Relaxed structures: Ba2Pt

In Ba2Pt, a fraction x of the Pt atoms was replaced by Ni. Every composition used one cell of 12 atoms with 4 of these sites, and the atoms and the lattice relaxed.

Ba2Pt (R-3m), relaxed in r2SCAN+rVV10:
{"group": "R-3m", "cell": {"a": 4.553, "c": 22.281}, "sites": [["Ba", "6c", 0, 0, 0.2583], ["Pt", "3a", 0, 0, 0]]}

Ba2Pt (R-3m), relaxed in HSE06:
{"group": "R-3m", "cell": {"a": 4.605, "c": 22.676}, "sites": [["Ba", "6c", 0, 0, 0.2595], ["Pt", "3a", 0, 0, 0]]}

Ba2Pt (R-3m), relaxed in HISS:
{"group": "R-3m", "cell": {"a": 4.617, "c": 22.732}, "sites": [["Ba", "6c", 0, 0, 0.2595], ["Pt", "3a", 0, 0, 0]]}

Ba8NiPt3 (R-3m), relaxed in PBEsol:
{"group": "R-3m", "cell": {"a": 8.977, "c": 21.592}, "sites": [["Ba", "6c", 0, 0, 0.2572], ["Ba", "18h", 0.0025, 0.5012, 0.7421], ["Ni", "3a", 0, 0, 0], ["Pt", "9e", 0, 0.5, 0]]}

Ba8NiPt3 (R-3m), relaxed in r2SCAN+rVV10:
{"group": "R-3m", "cell": {"a": 9.065, "c": 22.153}, "sites": [["Ba", "6c", 0, 0, 0.2577], ["Ba", "18h", 0.0021, 0.5011, 0.7418], ["Ni", "3a", 0, 0, 0], ["Pt", "9e", 0, 0.5, 0]]}

Ba8NiPt3 (R-3m), relaxed in HSE06:
{"group": "R-3m", "cell": {"a": 9.17, "c": 22.616}, "sites": [["Ba", "6c", 0, 0, 0.2589], ["Ba", "18h", 0.0011, 0.5006, 0.7406], ["Ni", "3a", 0, 0, 0], ["Pt", "9e", 0, 0.5, 0]]}

Ba8NiPt3 (R-3m), relaxed in HISS:
{"group": "R-3m", "cell": {"a": 9.193, "c": 22.688}, "sites": [["Ba", "6c", 0, 0, 0.2589], ["Ba", "18h", 0.001, 0.5005, 0.7406], ["Ni", "3a", 0, 0, 0], ["Pt", "9e", 0, 0.5, 0]]}

Ba4NiPt (P2/m), relaxed in r2SCAN:
{"group": "P2/m", "cell": {"a": 7.876, "b": 4.544, "c": 7.947, "beta": 109.26}, "sites": [["Ba", "2m", 0.2569, 0, 0.7768], ["Ba", "2n", 0.2385, 0.5, 0.2217], ["Ni", "1a", 0, 0, 0], ["Pt", "1e", 0.5, 0.5, 0]]}

Ba4NiPt (P2/m), relaxed in PBEsol:
{"group": "P2/m", "cell": {"a": 7.619, "b": 4.456, "c": 7.716, "beta": 109.67}, "sites": [["Ba", "2m", 0.2284, 0, 0.7454], ["Ba", "2n", 0.2265, 0.5, 0.2392], ["Ni", "1a", 0, 0, 0], ["Pt", "1f", 0, 0.5, 0.5]]}

Ba4NiPt (P2/m), relaxed in r2SCAN+rVV10:
{"group": "P2/m", "cell": {"a": 7.783, "b": 4.508, "c": 7.814, "beta": 109.53}, "sites": [["Ba", "2m", 0.2274, 0, 0.7448], ["Ba", "2n", 0.2258, 0.5, 0.2397], ["Ni", "1a", 0, 0, 0], ["Pt", "1f", 0, 0.5, 0.5]]}

Ba4NiPt (P2/m), relaxed in HSE06:
{"group": "P2/m", "cell": {"a": 7.903, "b": 4.563, "c": 7.962, "beta": 109.31}, "sites": [["Ba", "2m", 0.2576, 0, 0.7764], ["Ba", "2n", 0.2392, 0.5, 0.2218], ["Ni", "1a", 0, 0, 0], ["Pt", "1e", 0.5, 0.5, 0]]}

Ba4NiPt (P2/m), relaxed in HISS:
{"group": "P2/m", "cell": {"a": 7.922, "b": 4.575, "c": 7.986, "beta": 109.3}, "sites": [["Ba", "2m", 0.2577, 0, 0.7763], ["Ba", "2n", 0.2393, 0.5, 0.2218], ["Ni", "1a", 0, 0, 0], ["Pt", "1e", 0.5, 0.5, 0]]}

Ba8Ni3Pt (R-3m), relaxed in PBEsol:
{"group": "R-3m", "cell": {"a": 8.836, "c": 21.458}, "sites": [["Ba", "6c", 0, 0, 0.2421], ["Ba", "18h", 0.0031, 0.5015, 0.7572], ["Ni", "9d", 0, 0.5, 0.5], ["Pt", "3b", 0, 0, 0.5]]}

Ba8Ni3Pt (R-3m), relaxed in r2SCAN+rVV10:
{"group": "R-3m", "cell": {"a": 8.966, "c": 21.852}, "sites": [["Ba", "6c", 0, 0, 0.2421], ["Ba", "18h", 0.0026, 0.5013, 0.7574], ["Ni", "9d", 0, 0.5, 0.5], ["Pt", "3b", 0, 0, 0.5]]}

Ba8Ni3Pt (R-3m), relaxed in HSE06:
{"group": "R-3m", "cell": {"a": 9.078, "c": 22.443}, "sites": [["Ba", "6c", 0, 0, 0.2406], ["Ba", "18h", 0.0015, 0.5007, 0.7587], ["Ni", "9d", 0, 0.5, 0.5], ["Pt", "3b", 0, 0, 0.5]]}

Ba8Ni3Pt (R-3m), relaxed in HISS:
{"group": "R-3m", "cell": {"a": 9.103, "c": 22.506}, "sites": [["Ba", "6c", 0, 0, 0.2406], ["Ba", "18h", 0.0014, 0.5007, 0.7587], ["Ni", "9d", 0, 0.5, 0.5], ["Pt", "3b", 0, 0, 0.5]]}

Ba2Ni (R-3m), relaxed in r2SCAN:
{"group": "R-3m", "cell": {"a": 4.49, "c": 22.21}, "sites": [["Ba", "6c", 0, 0, 0.2587], ["Ni", "3a", 0, 0, 0]]}

Ba2Ni (R-3m), relaxed in PBEsol:
{"group": "R-3m", "cell": {"a": 4.376, "c": 21.361}, "sites": [["Ba", "6c", 0, 0, 0.2572], ["Ni", "3a", 0, 0, 0]]}

Ba2Ni (R-3m), relaxed in r2SCAN+rVV10:
{"group": "R-3m", "cell": {"a": 4.45, "c": 21.734}, "sites": [["Ba", "6c", 0, 0, 0.2574], ["Ni", "3a", 0, 0, 0]]}

Ba2Ni (R-3m), relaxed in HSE06:
{"group": "R-3m", "cell": {"a": 4.51, "c": 22.372}, "sites": [["Ba", "6c", 0, 0, 0.2588], ["Ni", "3a", 0, 0, 0]]}

Ba2Ni (R-3m), relaxed in HISS:
{"group": "R-3m", "cell": {"a": 4.522, "c": 22.44}, "sites": [["Ba", "6c", 0, 0, 0.2587], ["Ni", "3a", 0, 0, 0]]}
